Relaxed structures: I4/mmm Ba2HfS4(001) on R-3c Al2O3(01-12)

1 cell of Ba2HfS4(001) on 1 of Al2O3(01-12), with [100] along [2-1-10]; the film is strained by +3.9% and −3.5% in the plane and +0.2% along its normal. The learned potential PET-MAD placed the film on the substrate, for up to three pairs of terminations. DFT then relaxed up to 6 Å on each side of the interface, with the rest of the substrate held and the rest of the film rigid, and the same atoms of each slab alone.

The interface (20 Al, 6 Ba, 3 Hf, 30 O and 12 S atoms), relaxed in r2SCAN+rVV10:
71
Lattice="4.7491 0 0 0 5.1145 0 0 0 53.76" pbc="T T F"
O 3.141 1.017 7.434
O 3.983 3.575 7.436
Al 4.614 0.123 7.842
Al 2.51 2.68 7.843
O 0.93 1.597 8.348
O 1.445 4.154 8.349
Al 2.357 0.474 9.123
Al 0.019 3.032 9.124
O 3.11 2.291 9.573
O 4.014 4.849 9.574
O 1.638 0.562 10.85
O 0.736 3.118 10.85
Al 2.376 2.348 11.236
Al 4.748 4.905 11.237
O 3.829 1.233 11.944
O 3.295 3.791 11.944
Al 2.375 0.119 12.651
Al 0 2.676 12.651
O 1.647 1.909 13.007
O 0.727 4.466 13.007
O 3.102 0.206 14.352
O 4.022 2.763 14.352
Al 2.375 1.996 14.707
Al 0 4.553 14.707
O 0.92 0.881 15.415
O 1.454 3.438 15.415
Al 0 2.323 16.123
Al 2.375 4.881 16.123
O 3.102 1.556 16.479
O 4.022 4.114 16.479
O 0.727 2.411 17.824
O 1.647 4.968 17.824
Al 2.375 1.643 18.179
Al 0 4.201 18.179
O 3.832 0.53 18.872
O 3.295 3.083 18.876
Al 0 1.964 19.605
Al 2.371 4.529 19.569
O 1.649 1.201 19.98
O 0.736 3.754 19.97
O 3.121 4.584 21.223
O 4.028 2.038 21.294
Al 2.39 1.301 21.7
Al 0.001 3.807 21.684
O 1.431 2.717 22.444
O 0.934 0.137 22.454
Al 2.448 4.19 22.863
Al 4.694 1.634 23.202
O 3.156 0.702 23.404
O 3.92 3.333 23.42
S 0.939 1.704 25.491
Ba 3.575 4.384 25.866
Hf 1.027 1.754 28.058
S 3.395 1.789 28.093
S 1.068 4.314 28.074
Ba 3.387 4.304 30.302
S 1.011 1.747 30.615
S 3.386 4.305 33.38
Ba 1.012 1.748 33.693
S 3.388 1.747 35.939
S 1.011 4.304 35.939
Hf 3.386 4.304 35.94
Ba 1.012 1.747 38.185
S 3.386 4.304 38.499
S 1.011 1.748 41.264
Ba 3.386 4.305 41.577
S 3.385 1.735 43.791
S 1.016 4.3 43.83
Hf 1.009 1.747 43.861
Ba 3.389 4.299 45.958
S 1.009 1.745 46.375

The strained slab of I4/mmm Ba2HfS4(001) alone (6 Ba, 3 Hf and 12 S atoms), relaxed in r2SCAN+rVV10:
21
Lattice="4.7491 0 0 0 5.1145 0 0 0 34.56" pbc="T T F"
S 1.004 1.725 6.835
Ba 3.381 4.286 7.232
Hf 1.005 1.726 9.356
S 3.379 1.729 9.417
S 1.005 4.284 9.385
Ba 3.38 4.285 11.644
S 1.004 1.727 11.957
S 3.379 4.285 14.722
Ba 1.005 1.728 15.035
S 3.381 1.727 17.281
S 1.004 4.284 17.281
Hf 3.379 4.285 17.282
Ba 1.005 1.727 19.528
S 3.379 4.285 19.841
S 1.004 1.728 22.606
Ba 3.38 4.285 22.919
S 3.379 1.715 25.133
Hf 1.002 1.727 25.203
S 1.009 4.28 25.172
Ba 3.382 4.279 27.3
S 1.002 1.725 27.718
